Relaxed point defects in TiAl3Cu (P4/mmm)

Each is one defect in a periodic cell, named by the atoms that it adds and removes. Nearby atoms may have rearranged, and its site needn't be the most stable one. Unless it was free, the lattice is the bulk crystal's, which may come from another functional.

One interstitial He atom (Al18Cu6HeTi6), relaxed in r2SCAN with the lattice free:
31
Lattice="-4.0349 -4.0349 0 -4.0349 0 13.9172 0 -0.0001 -27.8344" pbc="T T T"
Al -6.022 -3.971 -19.47
Al -4.05 -1.998 -19.47
Al -6.022 -4.015 -15.935
Al -4.005 -1.998 -15.935
Ti -8.04 -4.016 -13.942
Al -6.022 -1.998 -13.948
Al -6.022 -4.016 -11.949
Al -4.005 -1.998 -11.949
Ti -8.04 -4.016 -10.163
Cu -6.022 -1.998 -10.066
Al -3.96 -1.998 -8.414
Al -1.987 -0.026 -8.414
Cu -8.04 -4.016 -6.983
He -6.022 -1.998 -6.984
Al -3.96 -1.998 -5.553
Al -1.987 -0.026 -5.553
Cu -6.022 -1.998 -3.901
Ti -8.04 -4.016 -3.804
Al -6.022 -4.016 -2.018
Al -4.005 -1.998 -2.018
Ti -8.04 -4.016 -0.025
Al -6.022 -1.998 -0.019
Al -6.022 -4.015 1.968
Al -4.005 -1.998 1.968
Ti -8.04 -4.016 3.754
Cu -6.022 -1.998 3.819
Al -6.022 -3.971 5.503
Al -4.05 -1.998 5.503
Cu -8.04 -4.016 6.934
Cu -6.022 -1.998 10.048
Ti -8.04 -4.016 10.113
